Relaxed structures from a DFT study of these cases:
- the reaction [C5H6O2]H* + Hf(NMe2)4 → [C5H6O2]Hf(NMe2)3* + HNMe2 (Hf(NMe2)4 = tetrakis(dimethylamido)hafnium) at a full inhibitor layer of acetylacetone (enol) (bound by Hacac → C5H7O2* + ½ H2; 2.5 per nm²), less one molecule per cell, on bare Ru(0001)
- tetrakis(dimethylamido)hafnium adsorbed on a full inhibitor layer of acetylacetone (enol) (bound by Hacac → C5H7O2* + ½ H2; 2.5 per nm²), less one molecule per cell, on bare Ru(0001)
- the reaction Hf(NMe2)4 → C8H23HfN4* + H* (by C-H scission; Hf(NMe2)4 = tetrakis(dimethylamido)hafnium) at a full inhibitor layer of acetylacetone (enol) (bound by Hacac → C5H7O2* + ½ H2; 2.5 per nm²), less one molecule per cell, on bare Ru(0001)
- the reaction Hf(NMe2)4 → Hf(NMe2)3* + NMe2* (Hf(NMe2)4 = tetrakis(dimethylamido)hafnium) at a full inhibitor layer of acetylacetone (enol) (bound by Hacac → C5H7O2* + ½ H2; 2.5 per nm²), less one molecule per cell, on bare Ru(0001)
- the reaction Hf(NMe2)4 → Hf(NMe2)3* + NMe2* (Hf(NMe2)4 = tetrakis(dimethylamido)hafnium) at a full inhibitor layer of acetylacetone (enol) (bound by Hacac → C5H7O2* + ½ H2; 2.5 per nm²) on bare Ru(0001)
- the reaction [C5H6O2]H* + Hf(NMe2)4 → [C5H6O2]Hf(NMe2)3* + HNMe2 (Hf(NMe2)4 = tetrakis(dimethylamido)hafnium) at a full inhibitor layer of acetylacetone (enol) (bound by Hacac → C5H7O2* + ½ H2; 2.5 per nm²) on bare Ru(0001)
- tetrakis(dimethylamido)hafnium adsorbed on a full inhibitor layer of acetylacetone (enol) (bound by Hacac → C5H7O2* + ½ H2; 2.5 per nm²) on bare Ru(0001)
- the reaction Hf(NMe2)4 → C8H23HfN4* + H* (by C-H scission; Hf(NMe2)4 = tetrakis(dimethylamido)hafnium) at a full inhibitor layer of acetylacetone (enol) (bound by Hacac → C5H7O2* + ½ H2; 2.5 per nm²) on bare Ru(0001)

They can include metastable forms and reference structures, such as a clean host or a free molecule. Learned potentials proposed many of the starting structures, and made any amorphous part.

A slab (C28H52HfN4O8Ru100), relaxed in r2SCAN+rVV10 with the first 50 atoms held:
193
Lattice="13.485 0 0 -6.7425 11.6784 0 0 0 30" pbc="T T F"
Ru 0 1.557 6
Ru 2.697 1.557 6
Ru 5.394 1.557 6
Ru 8.091 1.557 6
Ru 10.788 1.557 6
Ru -1.349 3.893 6
Ru 1.348 3.893 6
Ru 4.045 3.893 6
Ru 6.742 3.893 6
Ru 9.439 3.893 6
Ru -2.697 6.229 6
Ru 0 6.229 6
Ru 2.697 6.229 6
Ru 5.394 6.229 6
Ru 8.091 6.229 6
Ru -4.046 8.564 6
Ru -1.349 8.564 6
Ru 1.348 8.564 6
Ru 4.045 8.564 6
Ru 6.742 8.564 6
Ru -5.394 10.9 6
Ru -2.697 10.9 6
Ru 0 10.9 6
Ru 2.697 10.9 6
Ru 5.394 10.9 6
Ru 1.348 0.779 8.126
Ru 4.045 0.779 8.126
Ru 6.742 0.779 8.126
Ru 9.439 0.779 8.126
Ru 12.136 0.779 8.126
Ru 0 3.114 8.126
Ru 2.697 3.114 8.126
Ru 5.394 3.114 8.126
Ru 8.091 3.114 8.126
Ru 10.788 3.114 8.126
Ru -1.349 5.45 8.126
Ru 1.348 5.45 8.126
Ru 4.045 5.45 8.126
Ru 6.742 5.45 8.126
Ru 9.439 5.45 8.126
Ru -2.697 7.786 8.126
Ru 0 7.786 8.126
Ru 2.697 7.786 8.126
Ru 5.394 7.786 8.126
Ru 8.091 7.786 8.126
Ru -4.046 10.121 8.126
Ru -1.349 10.121 8.126
Ru 1.348 10.121 8.126
Ru 4.045 10.121 8.126
Ru 6.742 10.121 8.126
Ru 10.787 1.547 10.249
Ru 1.362 3.888 10.23
Ru 4.042 3.896 10.242
Ru 0.003 6.228 10.247
Ru 2.699 6.235 10.231
Ru 5.4 6.225 10.243
Ru 8.09 6.235 10.246
Ru 1.353 8.566 10.243
Ru 0.011 10.911 10.246
Ru 2.699 10.907 10.215
Ru 2.694 1.549 10.261
Ru -0.006 1.552 10.257
Ru 5.389 1.56 10.256
Ru 8.1 1.553 10.265
Ru -1.343 3.893 10.251
Ru 6.751 3.903 10.26
Ru 9.437 3.898 10.255
Ru -2.708 6.23 10.255
Ru -4.053 8.553 10.264
Ru -1.348 8.565 10.25
Ru 4.038 8.558 10.263
Ru 6.748 8.565 10.254
Ru -5.392 10.905 10.255
Ru -2.706 10.91 10.264
Ru 5.384 10.911 10.259
Ru 1.334 0.794 12.332
Ru 4.01 0.775 12.343
Ru 6.7 0.773 12.297
Ru 12.149 0.771 12.288
Ru -0.019 3.112 12.308
Ru 2.728 3.116 12.29
Ru 5.41 3.132 12.271
Ru 8.09 3.12 12.327
Ru 10.812 3.096 12.264
Ru -1.32 5.441 12.276
Ru 9.486 5.411 12.349
Ru 6.739 5.452 12.289
Ru -2.647 7.765 12.299
Ru 0.026 7.792 12.267
Ru 2.705 7.798 12.29
Ru 5.36 7.773 12.306
Ru -4.038 10.1 12.308
Ru -1.35 10.117 12.264
Ru 1.323 10.078 12.329
Ru 4.038 10.11 12.306
Ru 6.702 10.145 12.29
Ru 1.336 5.472 12.365
Ru 4.099 5.46 12.385
Ru 9.497 0.811 12.451
Ru 8.043 7.82 12.455
H 5.306 9.312 13.337
C 0.247 4.631 14.109
C 2.753 4.627 14.189
H 0.259 3.51 14.275
H 2.7 3.501 14.276
O 6.792 0.61 14.396
O -2.731 7.615 14.413
C 1.066 11.431 14.437
C 9.142 0.301 14.539
C 3.831 0.663 14.487
O 1.441 0.875 14.474
C 9.409 1.701 14.451
O 8.312 2.604 14.523
C 4.081 5.18 14.49
C 1.493 5.281 14.537
C 9.844 5.401 14.515
C -3.796 6.811 14.456
C 8.186 8.813 14.479
O -4.157 9.647 14.476
C 0.816 10.024 14.465
H 7.513 1.985 14.593
H 11.086 3.093 14.612
H 5.195 3.327 14.612
H -0.613 5.079 14.619
H 3.909 7.108 14.562
C 8.382 7.409 14.564
H -3.381 8.983 14.555
H -0.211 9.747 14.717
H 4.283 1.612 14.812
H -2.658 5.082 14.841
H 9.026 4.833 14.948
H 1.559 9.389 14.933
H 6.736 10.379 14.887
H 3.176 11.334 14.932
H -2.26 11.585 14.937
H 7.592 6.807 15.002
C 2.509 0.617 15.133
C 10.626 2.246 15.14
C 5.12 4.299 15.126
H 6.105 4.772 15.07
H 11.386 1.468 15.218
H 4.092 9.036 15.228
O 1.432 6.314 15.346
O 4.064 6.424 15.252
H 6.238 8.731 15.305
C 7.079 9.419 15.279
H 0.299 0.831 15.603
H 10.356 2.598 16.143
H 4.885 4.098 16.178
C 3.943 9.438 16.23
H 7.447 9.577 16.3
C 2.379 0.348 16.53
H 4.463 10.369 16.479
O 0.04 0.673 16.559
H 1.145 3.062 16.578
H 5.748 7.062 16.789
H 0.431 8.457 16.766
H 3.271 0.117 17.094
H 0.351 4.576 17.05
Hf 2.585 6.458 17.118
N 3.182 8.848 17.058
C 1.177 0.381 17.182
C 1.097 3.838 17.356
H -0.923 7.535 17.419
H 3.5 2.669 17.477
N 2.386 4.466 17.579
C 0.038 8.007 17.681
C 5.652 7.015 17.873
C 3.315 3.521 18.149
N 0.97 7.048 18.234
H 0.726 3.351 18.273
H 6.44 6.344 18.252
N 4.339 6.567 18.252
H 5.879 8.022 18.277
C 2.991 9.504 18.347
H 4.269 4.005 18.359
H -0.185 8.825 18.388
H 3.595 10.413 18.425
H 1.935 9.755 18.455
C 1.008 0.095 18.628
H 7.105 10.899 18.755
H 0.508 0.935 19.115
H 2.929 3.095 19.092
H 3.244 8.812 19.147
H -4.779 11.589 19.111
H -0.561 6.055 19.296
C 0.451 6.464 19.447
C 4.264 6.373 19.683
H 1.089 5.647 19.787
H 4.997 5.63 20.036
H 3.272 6.024 19.981
H 4.472 7.302 20.243
H 0.376 7.202 20.263

A slab (C28H52HfN4O8Ru100), relaxed in r2SCAN+rVV10 with the first 50 atoms held:
193
Lattice="13.485 0 0 -6.7425 11.6784 0 0 0 30" pbc="T T F"
Ru 0 1.557 6
Ru 2.697 1.557 6
Ru 5.394 1.557 6
Ru 8.091 1.557 6
Ru 10.788 1.557 6
Ru -1.349 3.893 6
Ru 1.348 3.893 6
Ru 4.045 3.893 6
Ru 6.742 3.893 6
Ru 9.439 3.893 6
Ru -2.697 6.229 6
Ru 0 6.229 6
Ru 2.697 6.229 6
Ru 5.394 6.229 6
Ru 8.091 6.229 6
Ru -4.046 8.564 6
Ru -1.349 8.564 6
Ru 1.348 8.564 6
Ru 4.045 8.564 6
Ru 6.742 8.564 6
Ru -5.394 10.9 6
Ru -2.697 10.9 6
Ru 0 10.9 6
Ru 2.697 10.9 6
Ru 5.394 10.9 6
Ru 1.348 0.779 8.126
Ru 4.045 0.779 8.126
Ru 6.742 0.779 8.126
Ru 9.439 0.779 8.126
Ru 12.136 0.779 8.126
Ru 0 3.114 8.126
Ru 2.697 3.114 8.126
Ru 5.394 3.114 8.126
Ru 8.091 3.114 8.126
Ru 10.788 3.114 8.126
Ru -1.349 5.45 8.126
Ru 1.348 5.45 8.126
Ru 4.045 5.45 8.126
Ru 6.742 5.45 8.126
Ru 9.439 5.45 8.126
Ru -2.697 7.786 8.126
Ru 0 7.786 8.126
Ru 2.697 7.786 8.126
Ru 5.394 7.786 8.126
Ru 8.091 7.786 8.126
Ru -4.046 10.121 8.126
Ru -1.349 10.121 8.126
Ru 1.348 10.121 8.126
Ru 4.045 10.121 8.126
Ru 6.742 10.121 8.126
Ru 10.789 1.547 10.249
Ru 1.36 3.888 10.232
Ru 4.043 3.894 10.243
Ru 0.004 6.229 10.248
Ru 2.696 6.23 10.23
Ru 5.4 6.226 10.247
Ru 8.093 6.231 10.241
Ru 1.35 8.565 10.244
Ru 6.748 8.565 10.247
Ru 0.008 10.911 10.246
Ru 2.705 10.905 10.221
Ru 2.695 1.548 10.262
Ru -0.005 1.551 10.255
Ru 5.39 1.559 10.257
Ru 8.1 1.554 10.264
Ru -1.343 3.892 10.252
Ru 6.751 3.9 10.259
Ru 9.437 3.897 10.256
Ru -2.709 6.23 10.257
Ru -4.05 8.553 10.26
Ru -1.348 8.564 10.252
Ru 4.038 8.56 10.256
Ru -5.394 10.906 10.258
Ru -2.705 10.909 10.264
Ru 5.382 10.915 10.25
Ru 1.335 0.796 12.333
Ru 4.01 0.773 12.343
Ru 6.702 0.773 12.299
Ru 12.145 0.758 12.285
Ru -0.019 3.114 12.309
Ru 2.728 3.115 12.291
Ru 5.41 3.129 12.273
Ru 8.089 3.117 12.327
Ru 10.813 3.095 12.265
Ru -1.322 5.441 12.278
Ru 6.736 5.449 12.286
Ru -2.652 7.767 12.305
Ru 0.027 7.79 12.27
Ru 2.702 7.802 12.306
Ru 5.377 7.78 12.297
Ru -4.04 10.101 12.303
Ru -1.352 10.115 12.265
Ru 1.31 10.087 12.325
Ru 4.063 10.118 12.304
Ru 6.696 10.137 12.278
Ru 4.102 5.447 12.378
Ru 9.486 5.41 12.351
Ru 1.333 5.469 12.368
Ru 8.036 7.817 12.435
Ru 9.499 0.81 12.455
H 4.016 8.55 13.392
C 0.235 4.62 14.106
C 2.74 4.62 14.19
H 0.246 3.497 14.271
H 2.692 3.493 14.274
O 6.795 0.607 14.398
O -2.782 7.638 14.42
C 8.126 8.816 14.419
C 1.072 11.43 14.442
C 9.147 0.304 14.545
C 3.828 0.644 14.489
O 1.44 0.87 14.473
C 9.408 1.705 14.451
O 8.308 2.604 14.521
C 4.065 5.18 14.492
C 1.479 5.268 14.544
C 9.813 5.418 14.523
C -3.841 6.826 14.46
C 8.329 7.414 14.549
O -4.222 9.656 14.466
C 0.826 10.024 14.471
H 7.511 1.982 14.592
H 11.071 3.113 14.602
H 5.182 3.329 14.618
H -0.628 5.065 14.615
H 3.816 7.105 14.607
H -3.445 8.993 14.562
H 6.595 10.365 14.62
H -0.197 9.742 14.727
H 4.282 1.59 14.822
H 8.996 4.843 14.949
H -2.689 5.11 14.859
H 1.577 9.39 14.931
H 3.183 11.34 14.94
H -2.266 11.561 14.933
H 7.536 6.81 14.978
C 2.504 0.595 15.131
C 10.622 2.263 15.134
C 5.108 4.303 15.129
H 6.092 4.777 15.067
H 6.126 8.719 15.093
C 6.947 9.433 15.094
H 11.389 1.493 15.215
O 4.036 6.415 15.269
O 1.414 6.291 15.365
H 4.09 9.077 15.373
H 0.292 0.802 15.59
H 10.351 2.62 16.136
H 7.216 9.682 16.127
H 4.877 4.107 16.183
C 3.9 9.457 16.374
C 2.365 0.299 16.523
O 0.026 0.626 16.541
H 1.161 3.014 16.56
H 4.392 10.392 16.661
H 5.707 7.103 16.805
H 0.378 8.385 16.799
H 0.351 4.514 17.047
H 3.253 0.052 17.087
Hf 2.564 6.418 17.141
C 1.159 0.317 17.166
N 3.124 8.828 17.159
C 1.104 3.781 17.346
H -0.962 7.433 17.434
H 3.516 2.634 17.453
N 2.387 4.42 17.575
C -0.011 7.918 17.707
C 5.624 7.019 17.888
C 3.326 3.477 18.135
H 6.427 6.35 18.236
H 0.737 3.28 18.257
H 4.276 3.968 18.347
N 4.323 6.539 18.268
N 0.934 6.969 18.256
H 5.84 8.017 18.322
H -0.254 8.724 18.421
C 2.881 9.442 18.46
H 1.818 9.664 18.55
H 3.461 10.362 18.582
C -5.767 11.677 18.603
H 7.048 10.817 18.705
H 0.498 0.84 19.11
H 2.946 3.039 19.074
H -4.819 11.452 19.086
H 3.134 8.732 19.246
H -0.586 5.943 19.305
C 0.419 6.367 19.462
C 4.26 6.312 19.695
H 1.07 5.558 19.798
H 5.008 5.574 20.027
H 3.276 5.939 19.99
H 0.33 7.097 20.284
H 4.455 7.232 20.274

A slab (C20H28O8Ru100), relaxed in r2SCAN+rVV10 with the first 50 atoms held:
156
Lattice="13.485 0 0 -6.7425 11.6784 0 0 0 27.5" pbc="T T F"
Ru 0 1.557 6
Ru 2.697 1.557 6
Ru 5.394 1.557 6
Ru 8.091 1.557 6
Ru 10.788 1.557 6
Ru -1.349 3.893 6
Ru 1.348 3.893 6
Ru 4.045 3.893 6
Ru 6.742 3.893 6
Ru 9.439 3.893 6
Ru -2.697 6.229 6
Ru 0 6.229 6
Ru 2.697 6.229 6
Ru 5.394 6.229 6
Ru 8.091 6.229 6
Ru -4.046 8.564 6
Ru -1.349 8.564 6
Ru 1.348 8.564 6
Ru 4.045 8.564 6
Ru 6.742 8.564 6
Ru -5.394 10.9 6
Ru -2.697 10.9 6
Ru 0 10.9 6
Ru 2.697 10.9 6
Ru 5.394 10.9 6
Ru 1.348 0.779 8.126
Ru 4.045 0.779 8.126
Ru 6.742 0.779 8.126
Ru 9.439 0.779 8.126
Ru 12.136 0.779 8.126
Ru 0 3.114 8.126
Ru 2.697 3.114 8.126
Ru 5.394 3.114 8.126
Ru 8.091 3.114 8.126
Ru 10.788 3.114 8.126
Ru -1.349 5.45 8.126
Ru 1.348 5.45 8.126
Ru 4.045 5.45 8.126
Ru 6.742 5.45 8.126
Ru 9.439 5.45 8.126
Ru -2.697 7.786 8.126
Ru 0 7.786 8.126
Ru 2.697 7.786 8.126
Ru 5.394 7.786 8.126
Ru 8.091 7.786 8.126
Ru -4.046 10.121 8.126
Ru -1.349 10.121 8.126
Ru 1.348 10.121 8.126
Ru 4.045 10.121 8.126
Ru 6.742 10.121 8.126
Ru 5.392 1.56 10.245
Ru -1.343 3.894 10.249
Ru 1.356 3.897 10.244
Ru 4.042 3.895 10.239
Ru 2.709 6.223 10.245
Ru 5.397 6.227 10.238
Ru -1.352 8.567 10.248
Ru 1.352 8.573 10.247
Ru 0.012 10.913 10.239
Ru 2.714 10.904 10.224
Ru 2.688 1.545 10.253
Ru 0.001 1.552 10.255
Ru 8.102 1.552 10.26
Ru 10.786 1.552 10.253
Ru 6.749 3.897 10.258
Ru 9.439 3.898 10.256
Ru -2.708 6.228 10.251
Ru 0.01 6.22 10.257
Ru 8.091 6.241 10.259
Ru -4.052 8.554 10.258
Ru 4.043 8.557 10.273
Ru 6.743 8.567 10.282
Ru -5.404 10.903 10.262
Ru -2.704 10.903 10.251
Ru 5.383 10.904 10.255
Ru 1.33 0.796 12.337
Ru 4.031 0.823 12.309
Ru 6.703 0.782 12.288
Ru 12.142 0.772 12.285
Ru -0.011 3.11 12.272
Ru 2.694 3.115 12.264
Ru 5.401 3.115 12.257
Ru 8.091 3.111 12.321
Ru 10.838 3.105 12.276
Ru -1.331 5.43 12.271
Ru 6.747 5.428 12.278
Ru -2.654 7.775 12.296
Ru -0.014 7.791 12.251
Ru 2.674 7.811 12.303
Ru 5.375 7.772 12.327
Ru -4.031 10.116 12.289
Ru -1.345 10.126 12.256
Ru 1.309 10.102 12.317
Ru 4.065 10.131 12.289
Ru 6.683 10.144 12.308
Ru 4.095 5.377 12.444
Ru 9.477 5.424 12.351
Ru 1.302 5.463 12.368
Ru 8.065 7.821 12.426
Ru 9.499 0.804 12.465
H 3.958 -0.001 14.446
O 6.78 0.637 14.386
C 4.796 5.816 14.437
C 2.307 6.261 14.449
O 2.571 7.571 14.406
O -2.768 7.713 14.414
C 8.197 8.995 14.444
C 1.053 11.455 14.438
O 1.474 1.003 14.472
C 3.851 1.094 14.48
C 9.397 1.72 14.459
O 8.296 2.622 14.51
C 3.443 5.36 14.518
C 9.787 5.523 14.518
C 0.969 5.793 14.538
C -3.857 6.94 14.465
O 5.043 7.216 14.533
H -3.372 9.069 14.539
O -4.122 9.774 14.454
C 0.792 10.055 14.452
H 6.712 10.606 14.471
C 9.131 0.319 14.562
H 7.498 1.997 14.575
H 11.05 3.142 14.626
H 6.851 5.081 14.594
H 4.104 7.603 14.599
C 8.337 7.586 14.575
H -0.24 9.796 14.706
H -2.701 5.223 14.836
H 0.221 6.537 14.807
H 3.258 4.369 14.918
H 1.532 9.397 14.894
C 2.572 1.46 15
H 4.692 1.545 14.999
H 0.806 4.807 14.96
H 8.991 4.946 14.98
H 7.517 7.038 15.016
H 3.153 11.353 14.984
C 10.601 2.284 15.146
H 5.604 3.957 15.112
C 5.876 5.015 15.104
C 7.045 9.725 15.056
H 11.373 1.521 15.222
H 6.203 9.057 15.213
H 0.362 1.798 15.29
O 0.105 2.426 16.036
H 7.379 10.149 16.01
C 2.457 2.34 16.125
H 6.019 5.362 16.135
H 10.326 2.626 16.151
H 3.361 2.66 16.623
C 1.253 2.79 16.593
H 0.547 4.612 17.408
C 1.101 3.728 17.733
H 2.067 4.034 18.128
H 0.516 3.257 18.527

A slab (C28H52HfN4O8Ru100), relaxed in r2SCAN+rVV10 with the first 50 atoms held:
193
Lattice="13.485 0 0 -6.7425 11.6784 0 0 0 30" pbc="T T F"
Ru 0 1.557 6
Ru 2.697 1.557 6
Ru 5.394 1.557 6
Ru 8.091 1.557 6
Ru 10.788 1.557 6
Ru -1.349 3.893 6
Ru 1.348 3.893 6
Ru 4.045 3.893 6
Ru 6.742 3.893 6
Ru 9.439 3.893 6
Ru -2.697 6.229 6
Ru 0 6.229 6
Ru 2.697 6.229 6
Ru 5.394 6.229 6
Ru 8.091 6.229 6
Ru -4.046 8.564 6
Ru -1.349 8.564 6
Ru 1.348 8.564 6
Ru 4.045 8.564 6
Ru 6.742 8.564 6
Ru -5.394 10.9 6
Ru -2.697 10.9 6
Ru 0 10.9 6
Ru 2.697 10.9 6
Ru 5.394 10.9 6
Ru 1.348 0.779 8.126
Ru 4.045 0.779 8.126
Ru 6.742 0.779 8.126
Ru 9.439 0.779 8.126
Ru 12.136 0.779 8.126
Ru 0 3.114 8.126
Ru 2.697 3.114 8.126
Ru 5.394 3.114 8.126
Ru 8.091 3.114 8.126
Ru 10.788 3.114 8.126
Ru -1.349 5.45 8.126
Ru 1.348 5.45 8.126
Ru 4.045 5.45 8.126
Ru 6.742 5.45 8.126
Ru 9.439 5.45 8.126
Ru -2.697 7.786 8.126
Ru 0 7.786 8.126
Ru 2.697 7.786 8.126
Ru 5.394 7.786 8.126
Ru 8.091 7.786 8.126
Ru -4.046 10.121 8.126
Ru -1.349 10.121 8.126
Ru 1.348 10.121 8.126
Ru 4.045 10.121 8.126
Ru 6.742 10.121 8.126
Ru 2.683 1.56 10.25
Ru 5.405 1.557 10.249
Ru -1.347 3.888 10.235
Ru 6.739 3.895 10.241
Ru -2.711 6.225 10.247
Ru 5.395 6.226 10.241
Ru -1.352 8.564 10.249
Ru 1.35 8.575 10.247
Ru -2.697 10.895 10.244
Ru 0.01 10.91 10.239
Ru 2.705 10.899 10.226
Ru 10.785 1.55 10.255
Ru -0.008 1.551 10.257
Ru 8.094 1.554 10.251
Ru 1.358 3.895 10.251
Ru 4.031 3.896 10.255
Ru 9.44 3.899 10.258
Ru 0.014 6.217 10.256
Ru 2.709 6.22 10.252
Ru 8.092 6.237 10.256
Ru -4.051 8.554 10.251
Ru 4.041 8.56 10.264
Ru 6.739 8.554 10.28
Ru -5.405 10.901 10.259
Ru 5.387 10.905 10.266
Ru -0.004 7.767 12.243
Ru 1.33 0.771 12.32
Ru 4.032 0.799 12.282
Ru 6.757 0.814 12.336
Ru 9.433 0.774 12.273
Ru -0.001 3.122 12.266
Ru 5.446 3.124 12.261
Ru 8.091 3.113 12.279
Ru 10.771 3.104 12.272
Ru -1.331 5.427 12.266
Ru 6.755 5.408 12.28
Ru -2.654 7.762 12.289
Ru 2.667 7.823 12.307
Ru 5.366 7.77 12.323
Ru -4.013 10.116 12.283
Ru -1.317 10.125 12.286
Ru 1.314 10.139 12.349
Ru 4.016 10.133 12.281
Ru 6.699 10.116 12.293
Ru 12.089 0.809 12.377
Ru 2.724 3.044 12.353
Ru 9.467 5.408 12.368
Ru 1.304 5.456 12.373
Ru 8.075 7.82 12.421
Ru 4.103 5.389 12.464
H 3.956 0.851 14.135
H -1.129 10.009 14.139
C 3.495 1.921 14.191
C 0.034 9.95 14.176
H 6.74 10.548 14.227
O 1.387 0.876 14.443
O 2.505 7.63 14.418
O -2.733 7.658 14.408
C 8.251 8.959 14.396
O 6.787 0.626 14.465
C 3.436 5.439 14.529
C 9.799 5.47 14.546
C 0.964 5.785 14.549
C 4.784 5.898 14.463
C 2.281 6.314 14.456
C -3.824 6.89 14.472
O 5.007 7.306 14.53
H -3.327 9.059 14.533
O -4.076 9.753 14.459
N 12.058 1.021 14.597
C 8.375 7.552 14.562
H 4.063 7.682 14.583
H 10.815 2.719 14.687
H 6.83 5.179 14.692
H 0.266 9.025 14.709
H -0.454 0.816 14.849
H 4.224 2.505 14.754
H -0.914 3.061 14.752
H -2.692 5.144 14.848
H 0.178 6.491 14.813
C 2.239 1.731 14.888
H 3.26 4.447 14.914
C 7.062 9.701 14.888
H 4.578 10.745 14.936
C 0.434 11.14 14.895
H 10.123 0.357 15.03
H 0.862 4.801 14.999
H 8.993 4.918 15.022
H 7.545 7.017 14.998
C 11.783 2.379 15.085
H 6.227 9.033 15.068
C 5.854 5.139 15.193
C 11.153 0.091 15.274
H 5.594 4.083 15.262
H 7.453 1.613 15.51
H 7.317 10.241 15.806
C 2.005 2.446 16.116
C 1.137 11.082 16.139
H 11.728 2.395 16.182
H 5.973 5.547 16.207
H 2.689 3.259 16.32
H 11.288 0.15 16.365
O 7.924 1.757 16.389
H 1.403 10.114 16.542
C 8.192 0.535 16.842
H 4.621 8.922 16.891
H 6.842 7.856 17.005
O 0.254 1.167 17.132
C 1.104 2.201 17.105
H -4.338 10.911 17.195
C 4.837 9.304 17.9
C 7.027 8.35 17.968
H 8.097 8.557 18.036
H 4.247 10.214 18.042
H 3.708 0.041 18.059
H 9.849 1.008 18.087
N 6.251 9.566 18.094
C 8.864 0.535 18.168
C -3.808 10.947 18.16
C 1.019 3.115 18.29
H 0.043 3.608 18.308
H 1.79 3.883 18.265
H -3.31 9.975 18.285
H 4.467 8.556 18.618
H 2.24 11.204 18.556
Hf -6.592 11.435 18.574
H 6.771 7.628 18.757
H 8.284 1.131 18.876
H 1.116 2.551 19.226
N -4.721 11.238 19.257
H 12.011 2.344 19.495
N 12.405 0.36 20.064
C 11.805 1.654 20.314
H 10.713 1.57 20.411
H 3.452 0.449 20.527
C -4.059 11.341 20.534
H -3.559 10.401 20.807
H 5.704 10.085 20.851
H 4.169 10.939 21.085
C 5.262 11.063 21.063
H 12.18 2.107 21.243
H -4.782 11.58 21.316
H 5.58 11.364 22.071
